Relaxed crystal structures

BaHf4Se8 (R-3m), relaxed in r2SCAN+rVV10:
{"group": "R-3m", "cell": {"a": 7.485, "c": 23.36}, "sites": [["Ba", "3a", 0, 0, 0], ["Hf", "3b", 0, 0, 0.5], ["Hf", "9d", 0.5, 0, 0.5], ["Se", "6c", 0, 0, 0.2341], ["Se", "18h", 0.164, 0.836, 0.568]]}

Sr2Cu2HfSe5 (C2/m), relaxed in r2SCAN+rVV10:
{"group": "C2/m", "cell": {"a": 13.477, "b": 4.013, "c": 9.462, "beta": 116.26}, "sites": [["Sr", "4i", 0.1713, 0, 0.7034], ["Cu", "4i", 0.4461, 0, 0.7141], ["Hf", "2a", 0, 0, 0], ["Se", "2d", 0, 0.5, 0.5], ["Se", "4i", 0.156, 0, 0.3011], ["Se", "4i", 0.3807, 0, 0.0524]]}

CuInSe2 (I-42d), no spin, relaxed in r2SCAN+rVV10:
{"group": "I-42d", "cell": {"a": 5.774, "c": 11.615}, "sites": [["Cu", "4a", 0, 0, 0], ["In", "4b", 0, 0, 0.5], ["Se", "8d", 0.2195, 0.25, 0.125]]}

Ba2Cu2HfSe5 (C2/m), relaxed in r2SCANh:
{"group": "C2/m", "cell": {"a": 14.119, "b": 4.118, "c": 9.615, "beta": 115.91}, "sites": [["Ba", "4i", 0.1754, 0, 0.7022], ["Cu", "4i", 0.4491, 0, 0.7122], ["Hf", "2a", 0, 0, 0], ["Se", "2d", 0, 0.5, 0.5], ["Se", "4i", 0.1447, 0, 0.296], ["Se", "4i", 0.3881, 0, 0.0513]]}

Cs8Hf4Se11 (C2), no spin, relaxed in r2SCAN+rVV10:
{"group": "C2", "cell": {"a": 9.6, "b": 13.064, "c": 13.64, "beta": 91.17}, "sites": [["Cs", "4c", 0.1612, 0.1634, 0.1137], ["Cs", "4c", 0.1457, 0.86, 0.1309], ["Cs", "4c", 0.833, 0.1535, 0.3698], ["Cs", "4c", 0.8298, 0.8479, 0.3733], ["Hf", "4c", 0.0701, 0.509, 0.1148], ["Hf", "4c", 0.9155, 0.4992, 0.3709], ["Se", "4c", 0.3287, 0.5012, 0.1155], ["Se", "4c", 0.6579, 0.5006, 0.3746], ["Se", "2a", 0, 0.6587, 0], ["Se", "4c", -0.0138, 0.3646, 0.232], ["Se", "4c", -0.0103, 0.6404, 0.2481], ["Se", "2b", 0, 0.3608, 0.5], ["Se", "2b", 0, 0.6352, 0.5]]}
